Relaxed surfaces of W2Ga5 (P4/mbm)

Miller indices refer to the conventional cell with roughly a = 9.2 Å, c = 2.7 Å. A slab's termination, or an adsorbate's site, needn't be the most stable one. Unless it was free, the lattice is the bulk crystal's, which may come from another functional.

A (201) slab (40 Ga and 16 W atoms), relaxed in RPBE with the first 36 atoms held:
56
Lattice="9.2415 0 0 0 10.7446 0 0 0 23.8896" pbc="T T F"
Ga 4.975 1.265 6.144
Ga 8.887 6.637 6.144
Ga 2.071 0.413 6.229
Ga 2.549 5.786 6.229
W 2.996 3.151 6.588
W 1.624 8.524 6.588
Ga 5.314 4.516 6.894
Ga 8.548 9.889 6.894
Ga 0.488 3.968 7.203
Ga 4.133 9.34 7.203
Ga 7.426 2.638 8.01
Ga 6.436 8.01 8.01
W 6.307 0.062 8.118
W 7.556 5.434 8.118
Ga 4.667 2.203 8.533
Ga 9.195 7.575 8.533
Ga 1.826 1.682 8.668
Ga 2.795 7.055 8.668
W 2.95 4.247 8.823
W 1.67 9.619 8.823
Ga 8.695 0.5 9.424
Ga 5.167 5.872 9.424
Ga 0.547 5.092 9.887
Ga 4.074 10.464 9.887
W 6.277 1.372 10.5
W 7.585 6.744 10.5
Ga 7.385 3.965 10.555
Ga 6.477 9.337 10.555
Ga 4.621 3.495 10.834
Ga 0 8.867 10.834
Ga 1.857 3.025 11.113
Ga 2.764 8.397 11.113
W 1.656 0.246 11.168
W 2.965 5.618 11.168
Ga 8.695 1.898 11.781
Ga 5.167 7.27 11.781
Ga 4.105 1.169 12.22
Ga 0.515 6.541 12.22
W 6.351 2.691 12.848
W 7.512 8.064 12.848
Ga 7.036 5.336 12.934
Ga 6.826 10.709 12.934
W 1.781 1.623 13.439
W 2.84 6.995 13.439
Ga 2.172 4.335 13.546
Ga 2.449 9.707 13.546
Ga 8.876 2.955 14.48
Ga 4.986 8.327 14.48
Ga 4.093 2.493 14.646
Ga 0.527 7.866 14.646
Ga 0.167 0.084 14.781
Ga 4.454 5.456 14.781
W 6.448 3.784 15.063
W 7.414 9.157 15.063
Ga 6.649 1.083 15.419
Ga 7.213 6.456 15.419

A (201) slab (40 Ga and 16 W atoms), relaxed in RPBE with the first 34 atoms held:
56
Lattice="9.2415 0 0 0 10.7446 0 0 0 23.8896" pbc="T T F"
Ga 6.65 1.071 5.969
Ga 7.213 6.443 5.969
W 6.443 3.771 6.326
W 7.419 9.143 6.326
Ga 0.166 0.077 6.598
Ga 4.455 5.449 6.598
Ga 4.089 2.483 6.74
Ga 0.532 7.856 6.74
Ga 8.871 2.949 6.91
Ga 4.992 8.322 6.91
Ga 2.186 4.323 7.843
Ga 2.435 9.695 7.843
W 1.769 1.62 7.945
W 2.851 6.992 7.945
W 6.341 2.679 8.542
Ga 7.036 5.326 8.455
W 7.521 8.052 8.542
Ga 6.826 10.698 8.455
Ga 4.074 1.118 9.145
Ga 0.547 6.49 9.145
Ga 8.695 1.898 9.608
Ga 5.167 7.27 9.608
W 1.656 0.246 10.222
W 2.965 5.618 10.222
Ga 1.857 3.025 10.276
Ga 2.764 8.397 10.276
Ga 4.621 3.495 10.555
Ga 0 8.867 10.555
Ga 7.385 3.965 10.834
Ga 6.477 9.337 10.834
W 6.277 1.372 10.889
W 7.585 6.744 10.889
Ga 0.547 5.092 11.502
Ga 4.074 10.464 11.502
Ga 8.674 0.5 12.003
Ga 5.188 5.872 12.003
W 2.956 4.251 12.569
W 1.665 9.623 12.569
Ga 1.823 1.687 12.717
Ga 2.798 7.059 12.717
Ga 4.669 2.206 12.86
Ga 9.193 7.579 12.86
W 6.296 0.06 13.276
W 7.566 5.433 13.276
Ga 7.427 2.642 13.381
Ga 6.436 8.015 13.381
Ga 0.495 3.968 14.185
Ga 4.126 9.34 14.185
Ga 5.323 4.509 14.51
Ga 8.54 9.882 14.51
W 3.001 3.154 14.805
W 1.62 8.527 14.805
Ga 2.067 0.417 15.155
Ga 4.969 1.26 15.249
Ga 2.553 5.79 15.155
Ga 8.893 6.632 15.249

A (201) slab with H added as an adsorbate (40 Ga, 1 H and 16 W atoms), relaxed in RPBE with the first 36 atoms held:
57
Lattice="9.2415 0 0 0 10.7446 0 0 0 23.8896" pbc="T T F"
Ga 4.975 1.265 6.144
Ga 8.887 6.637 6.144
Ga 2.071 0.413 6.229
Ga 2.549 5.786 6.229
W 2.996 3.151 6.588
W 1.624 8.524 6.588
Ga 5.314 4.516 6.894
Ga 8.548 9.889 6.894
Ga 0.488 3.968 7.203
Ga 4.133 9.34 7.203
Ga 7.426 2.638 8.01
Ga 6.436 8.01 8.01
W 6.307 0.062 8.118
W 7.556 5.434 8.118
Ga 4.667 2.203 8.533
Ga 9.195 7.575 8.533
Ga 1.826 1.682 8.668
Ga 2.795 7.055 8.668
W 2.95 4.247 8.823
W 1.67 9.619 8.823
Ga 8.695 0.5 9.424
Ga 5.167 5.872 9.424
Ga 0.547 5.092 9.887
Ga 4.074 10.464 9.887
W 6.277 1.372 10.5
W 7.585 6.744 10.5
Ga 7.385 3.965 10.555
Ga 6.477 9.337 10.555
Ga 4.621 3.495 10.834
Ga 0 8.867 10.834
Ga 1.857 3.025 11.113
Ga 2.764 8.397 11.113
W 1.656 0.246 11.168
W 2.965 5.618 11.168
Ga 8.695 1.898 11.781
Ga 5.167 7.27 11.781
Ga 4.108 1.166 12.222
Ga 0.522 6.541 12.235
W 7.5 8.067 12.844
W 6.347 2.697 12.854
Ga 7.046 5.339 12.939
Ga 6.828 10.711 12.933
W 1.781 1.632 13.439
Ga 2.235 4.306 13.46
W 2.823 7.025 13.528
Ga 2.452 9.735 13.543
Ga 8.885 2.966 14.478
Ga 4.988 8.355 14.523
Ga 0.513 7.982 14.61
Ga 4.092 2.487 14.669
Ga 0.183 0.121 14.819
Ga 4.473 5.465 14.776
W 6.454 3.784 15.068
W 7.427 9.165 15.062
H 2.115 6.792 15.164
Ga 6.662 1.09 15.423
Ga 7.22 6.471 15.435

A (201) slab with H added as an adsorbate (40 Ga, 1 H and 16 W atoms), relaxed in RPBE with the first 34 atoms held:
57
Lattice="9.2415 0 0 0 10.7446 0 0 0 23.8896" pbc="T T F"
Ga 6.65 1.071 5.969
Ga 7.213 6.443 5.969
W 6.443 3.771 6.326
W 7.419 9.143 6.326
Ga 0.166 0.077 6.598
Ga 4.455 5.449 6.598
Ga 4.089 2.483 6.74
Ga 0.532 7.856 6.74
Ga 8.871 2.949 6.91
Ga 4.992 8.322 6.91
Ga 2.186 4.323 7.843
Ga 2.435 9.695 7.843
W 1.769 1.62 7.945
W 2.851 6.992 7.945
W 6.341 2.679 8.542
Ga 7.036 5.326 8.455
W 7.521 8.052 8.542
Ga 6.826 10.698 8.455
Ga 4.074 1.118 9.145
Ga 0.547 6.49 9.145
Ga 8.695 1.898 9.608
Ga 5.167 7.27 9.608
W 1.656 0.246 10.222
W 2.965 5.618 10.222
Ga 1.857 3.025 10.276
Ga 2.764 8.397 10.276
Ga 4.621 3.495 10.555
Ga 0 8.867 10.555
Ga 7.385 3.965 10.834
Ga 6.477 9.337 10.834
W 6.277 1.372 10.889
W 7.585 6.744 10.889
Ga 0.547 5.092 11.502
Ga 4.074 10.464 11.502
Ga 8.678 0.495 12.014
Ga 5.188 5.872 11.992
W 2.964 4.247 12.572
W 1.67 9.607 12.569
Ga 1.808 1.693 12.726
Ga 2.795 7.049 12.707
Ga 9.207 7.552 12.848
Ga 4.705 2.224 12.875
Ga 7.526 2.671 13.218
W 6.286 0.048 13.344
W 7.562 5.445 13.272
Ga 6.431 8.005 13.401
Ga 0.502 3.974 14.196
Ga 4.106 9.288 14.183
Ga 5.334 4.514 14.508
Ga 8.532 9.808 14.477
W 3.015 3.175 14.814
W 1.594 8.504 14.809
H 6.71 0.793 14.923
Ga 1.984 0.376 15.163
Ga 4.751 1.152 15.243
Ga 2.554 5.792 15.163
Ga 8.874 6.624 15.248

A (201) slab with OH added as an adsorbate (40 Ga, 1 H, 1 O and 16 W atoms), relaxed in RPBE with the first 36 atoms held:
58
Lattice="9.2415 0 0 0 10.7446 0 0 0 23.8896" pbc="T T F"
Ga 4.975 1.265 6.144
Ga 8.887 6.637 6.144
Ga 2.071 0.413 6.229
Ga 2.549 5.786 6.229
W 2.996 3.151 6.588
W 1.624 8.524 6.588
Ga 5.314 4.516 6.894
Ga 8.548 9.889 6.894
Ga 0.488 3.968 7.203
Ga 4.133 9.34 7.203
Ga 7.426 2.638 8.01
Ga 6.436 8.01 8.01
W 6.307 0.062 8.118
W 7.556 5.434 8.118
Ga 4.667 2.203 8.533
Ga 9.195 7.575 8.533
Ga 1.826 1.682 8.668
Ga 2.795 7.055 8.668
W 2.95 4.247 8.823
W 1.67 9.619 8.823
Ga 8.695 0.5 9.424
Ga 5.167 5.872 9.424
Ga 0.547 5.092 9.887
Ga 4.074 10.464 9.887
W 6.277 1.372 10.5
W 7.585 6.744 10.5
Ga 7.385 3.965 10.555
Ga 6.477 9.337 10.555
Ga 4.621 3.495 10.834
Ga 0 8.867 10.834
Ga 1.857 3.025 11.113
Ga 2.764 8.397 11.113
W 1.656 0.246 11.168
W 2.965 5.618 11.168
Ga 8.695 1.898 11.781
Ga 5.167 7.27 11.781
Ga 4.114 1.155 12.22
Ga 0.522 6.535 12.231
W 6.344 2.663 12.844
W 7.526 8.024 12.838
Ga 7.047 5.306 12.901
Ga 6.838 10.67 12.923
W 1.783 1.623 13.429
W 2.861 7.012 13.446
Ga 2.21 4.336 13.527
Ga 2.487 9.712 13.553
Ga 5.055 8.327 14.373
Ga 8.894 2.956 14.476
Ga 0.115 0.039 14.592
Ga 0.535 7.832 14.629
Ga 4.088 2.491 14.654
Ga 4.504 5.474 14.757
W 6.464 3.77 15.045
Ga 7.319 6.343 15.326
W 7.405 9.196 15.263
Ga 6.661 1.126 15.406
O 7.464 9.054 17.191
H 7.675 8.268 17.715

A (201) slab with OH added as an adsorbate (40 Ga, 1 H, 1 O and 16 W atoms), relaxed in RPBE with the first 34 atoms held:
58
Lattice="9.2415 0 0 0 10.7446 0 0 0 23.8896" pbc="T T F"
Ga 6.65 1.071 5.969
Ga 7.213 6.443 5.969
W 6.443 3.771 6.326
W 7.419 9.143 6.326
Ga 0.166 0.077 6.598
Ga 4.455 5.449 6.598
Ga 4.089 2.483 6.74
Ga 0.532 7.856 6.74
Ga 8.871 2.949 6.91
Ga 4.992 8.322 6.91
Ga 2.186 4.323 7.843
Ga 2.435 9.695 7.843
W 1.769 1.62 7.945
W 2.851 6.992 7.945
W 6.341 2.679 8.542
Ga 7.036 5.326 8.455
W 7.521 8.052 8.542
Ga 6.826 10.698 8.455
Ga 4.074 1.118 9.145
Ga 0.547 6.49 9.145
Ga 8.695 1.898 9.608
Ga 5.167 7.27 9.608
W 1.656 0.246 10.222
W 2.965 5.618 10.222
Ga 1.857 3.025 10.276
Ga 2.764 8.397 10.276
Ga 4.621 3.495 10.555
Ga 0 8.867 10.555
Ga 7.385 3.965 10.834
Ga 6.477 9.337 10.834
W 6.277 1.372 10.889
W 7.585 6.744 10.889
Ga 0.547 5.092 11.502
Ga 4.074 10.464 11.502
Ga 8.679 0.501 12.019
Ga 5.176 5.887 12.002
Ga 1.842 1.696 12.645
W 2.957 4.27 12.568
W 1.665 9.646 12.573
Ga 2.728 7.053 12.726
Ga 4.66 2.207 12.851
Ga 9.216 7.596 12.867
W 6.297 0.057 13.278
W 7.556 5.453 13.266
Ga 7.4 2.649 13.376
Ga 6.489 8.022 13.414
Ga 4.102 9.363 14.057
Ga 0.464 3.932 14.15
Ga 5.306 4.506 14.491
Ga 8.582 9.873 14.498
W 2.966 3.124 14.788
Ga 1.996 0.524 15.02
W 1.651 8.472 14.994
Ga 2.514 5.715 15.136
Ga 4.951 1.262 15.236
Ga 8.904 6.594 15.253
O 2.078 8.594 16.888
H 2.53 9.34 17.308

A (201) slab with OH added as an adsorbate (40 Ga, 1 H, 1 O and 16 W atoms), relaxed in RPBE with the first 34 atoms held:
58
Lattice="9.2415 0 0 0 10.7446 0 0 0 23.8896" pbc="T T F"
Ga 6.65 1.071 5.969
Ga 7.213 6.443 5.969
W 6.443 3.771 6.326
W 7.419 9.143 6.326
Ga 0.166 0.077 6.598
Ga 4.455 5.449 6.598
Ga 4.089 2.483 6.74
Ga 0.532 7.856 6.74
Ga 8.871 2.949 6.91
Ga 4.992 8.322 6.91
Ga 2.186 4.323 7.843
Ga 2.435 9.695 7.843
W 1.769 1.62 7.945
W 2.851 6.992 7.945
W 6.341 2.679 8.542
Ga 7.036 5.326 8.455
W 7.521 8.052 8.542
Ga 6.826 10.698 8.455
Ga 4.074 1.118 9.145
Ga 0.547 6.49 9.145
Ga 8.695 1.898 9.608
Ga 5.167 7.27 9.608
W 1.656 0.246 10.222
W 2.965 5.618 10.222
Ga 1.857 3.025 10.276
Ga 2.764 8.397 10.276
Ga 4.621 3.495 10.555
Ga 0 8.867 10.555
Ga 7.385 3.965 10.834
Ga 6.477 9.337 10.834
W 6.277 1.372 10.889
W 7.585 6.744 10.889
Ga 0.547 5.092 11.502
Ga 4.074 10.464 11.502
Ga 8.691 0.507 11.998
Ga 5.187 5.874 12.026
W 2.954 4.28 12.608
Ga 2.773 7.075 12.617
W 1.668 9.637 12.562
Ga 1.908 1.668 12.702
Ga 9.2 7.583 12.85
Ga 4.652 2.215 12.868
W 6.328 0.071 13.269
W 7.58 5.419 13.276
Ga 7.384 2.638 13.412
Ga 6.47 8.015 13.371
Ga 0.526 3.986 14.024
Ga 4.176 9.297 14.147
Ga 5.301 4.497 14.506
Ga 8.569 9.87 14.496
W 1.677 8.489 14.786
W 3.015 3.015 14.962
Ga 2.703 5.944 15.011
Ga 2.12 0.339 15.118
Ga 8.96 6.609 15.223
Ga 5.002 1.222 15.253
O 2.509 3.445 16.809
H 2.812 2.792 17.466
